Relaxed structures: Pnma GdScO3(001) on Pm-3m ScF3(110)

1 cell of GdScO3(001) on 2 of ScF3(110), with [100] along [1-10]; the film is strained by +1.9% and −0.7% in the plane and −0.3% along its normal. The learned potential PET-MAD placed the film on the substrate, for up to three pairs of terminations. DFT then relaxed up to 6 Å on each side of the interface, with the rest of the substrate held and the rest of the film rigid, and the same atoms of each slab alone.

The interface (42 F, 14 Gd, 42 O and 28 Sc atoms), relaxed in r2SCAN+rVV10:
126
Lattice="0 5.7015 0 -8.0631 0 0 0 0 51.84" pbc="T T F"
F -4.032 0.717 6.778
F 0 0.717 6.778
Sc -8.058 0.013 8.466
Sc -4.026 0.013 8.466
F -6.043 5.467 8.495
F -2.011 5.467 8.495
F -4.032 4.084 9.697
F -0.001 4.084 9.697
F -8.062 1.382 9.87
F -4.03 1.382 9.87
Sc -8.06 2.854 11.257
F -6.045 2.851 11.282
Sc -4.029 2.854 11.257
F -2.013 2.851 11.282
F -4.032 1.425 12.673
F 0 1.425 12.673
F -4.032 4.276 12.673
F 0 4.276 12.673
F -6.047 0 14.099
Sc -4.032 0 14.099
F -2.016 0 14.099
Sc 0 0 14.099
F -4.032 1.425 15.524
F 0 1.425 15.524
F -4.032 4.276 15.524
F 0 4.276 15.524
F -6.047 2.851 16.949
Sc -4.032 2.851 16.949
F -2.016 2.851 16.949
Sc 0 2.851 16.949
F -4.032 1.425 18.375
F 0 1.425 18.375
F -4.032 4.276 18.375
F 0 4.276 18.375
F -6.047 0 19.8
Sc -4.032 0 19.8
F -2.016 0 19.8
Sc 0 0 19.8
F -4.032 1.425 21.225
F 0 1.425 21.225
F -4.032 4.276 21.225
F 0 4.276 21.225
F -6.047 2.903 22.466
Sc -8.039 2.841 22.643
Sc -4.054 2.841 22.643
F -2.015 2.875 22.782
F -7.825 1.343 23.944
F -4.267 1.343 23.945
F -7.832 4.152 24.178
F -4.26 4.153 24.178
F -2.014 5.609 25.083
Sc -4.005 5.685 25.436
Sc -0.023 5.685 25.435
F -6.046 0.217 25.979
F -3.459 1.687 26.541
F -0.568 1.686 26.54
O -3.763 4.881 27.208
O -0.265 4.88 27.206
O -6.045 3.216 27.692
Gd -2.013 0.444 28.092
Sc -8.022 3 28.084
Sc -4.068 3.001 28.085
Gd -6.047 5.418 28.318
O -2.013 2.68 28.729
O -7.564 1.247 29.184
O -4.533 1.25 29.183
O -7.573 4.075 29.81
O -4.513 4.077 29.815
O -2.017 5.532 30.189
Gd -6.042 2.613 30.669
Sc -4.032 0.122 30.858
Sc -0.001 0.115 30.857
Gd -2.014 3.302 30.924
O -6.051 0.396 31.476
O -3.489 1.843 31.89
O -0.557 1.818 31.905
O -3.473 4.71 32.502
O -0.562 4.653 32.474
O -6.038 3.276 32.856
Gd -2.021 0.443 33.424
Sc -4.035 2.952 33.545
Sc -0.005 2.951 33.544
Gd -6.054 5.459 33.664
O -2.039 2.631 34.231
O -7.515 1.249 34.617
O -4.605 1.196 34.588
O -4.603 4.045 35.218
O -7.515 4.1 35.189
O -2.039 5.483 35.574
Gd -6.051 2.607 36.142
Sc -4.038 0.099 36.26
Sc -0.006 0.101 36.261
Gd -2.021 3.294 36.381
O -6.039 0.424 36.949
O -0.562 1.802 37.333
O -3.475 1.859 37.303
O -3.473 4.71 37.936
O -0.562 4.653 37.908
O -6.038 3.276 38.29
Gd -2.021 0.443 38.858
Sc -4.035 2.952 38.979
Sc -0.005 2.951 38.978
Gd -6.054 5.459 39.098
O -2.039 2.631 39.666
O -4.605 1.196 40.022
O -7.515 1.249 40.051
O -7.463 4.086 40.604
O -4.637 4.061 40.622
O -2.026 5.466 40.964
Gd -6.058 2.584 41.541
Sc -4.025 0.057 41.666
Sc -0.032 0.06 41.667
Gd -2.038 3.303 41.841
O -6.061 0.437 42.342
O -3.572 1.848 42.615
O -0.522 1.832 42.63
O -3.467 4.591 43.282
O -0.588 4.582 43.276
O -6.063 3.315 44.057
Gd -2.024 0.379 44.309
Sc -3.994 2.736 44.355
Sc -0.067 2.735 44.352
Gd -6.06 5.606 44.417
O -2.032 2.622 44.855
O -7.879 0.872 45.119
O -4.24 0.875 45.119

The strained slab of Pnma GdScO3(001) alone (14 Gd, 42 O and 14 Sc atoms), relaxed in r2SCAN+rVV10:
70
Lattice="0 5.7015 0 -8.0631 0 0 0 0 30.72" pbc="T T F"
O -3.841 5.008 6.45
O -0.19 5.007 6.447
O -6.046 3.253 6.783
Gd -2.015 0.31 7.171
Sc -8.019 3.162 7.247
Sc -4.074 3.164 7.251
Gd -6.048 5.527 7.25
O -2.015 2.631 7.549
O -7.531 1.318 8.306
O -4.569 1.32 8.306
O -7.613 4.061 8.976
O -4.474 4.062 8.984
O -2.017 5.513 9.276
Gd -6.045 2.612 9.771
Sc -8.048 0.145 9.942
Sc -4.05 0.152 9.945
Gd -2.013 3.319 10.039
O -6.051 0.412 10.6
O -3.468 1.849 10.991
O -0.576 1.826 11.005
O -3.474 4.717 11.602
O -0.563 4.66 11.574
O -6.039 3.283 11.956
Gd -2.022 0.45 12.524
Sc -4.037 2.959 12.645
Sc -0.006 2.958 12.644
Gd -6.055 5.466 12.764
O -2.04 2.638 13.332
O -4.606 1.203 13.688
O -7.516 1.256 13.717
O -7.516 4.107 14.29
O -4.604 4.052 14.318
O -2.04 5.49 14.675
Gd -6.052 2.614 15.243
Sc -4.039 0.106 15.36
Sc -0.007 0.107 15.361
Gd -2.022 3.301 15.481
O -6.04 0.43 16.049
O -0.563 1.808 16.433
O -3.476 1.866 16.403
O -3.474 4.717 17.037
O -0.563 4.66 17.008
O -6.039 3.283 17.39
Gd -2.022 0.45 17.958
Sc -4.037 2.959 18.079
Sc -0.006 2.958 18.078
Gd -6.055 5.466 18.198
O -2.04 2.638 18.766
O -4.606 1.203 19.122
O -7.516 1.256 19.151
O -7.465 4.093 19.704
O -4.638 4.068 19.723
O -2.027 5.473 20.065
Gd -6.059 2.591 20.641
Sc -4.026 0.064 20.766
Sc -0.033 0.067 20.767
Gd -2.039 3.31 20.942
O -6.062 0.444 21.442
O -0.523 1.838 21.731
O -3.573 1.855 21.716
O -3.468 4.598 22.382
O -0.59 4.589 22.377
O -6.064 3.322 23.157
Gd -2.025 0.386 23.409
Sc -3.995 2.742 23.456
Sc -0.068 2.742 23.453
Gd -6.061 5.613 23.517
O -2.034 2.629 23.955
O -7.88 0.879 24.219
O -4.242 0.882 24.219
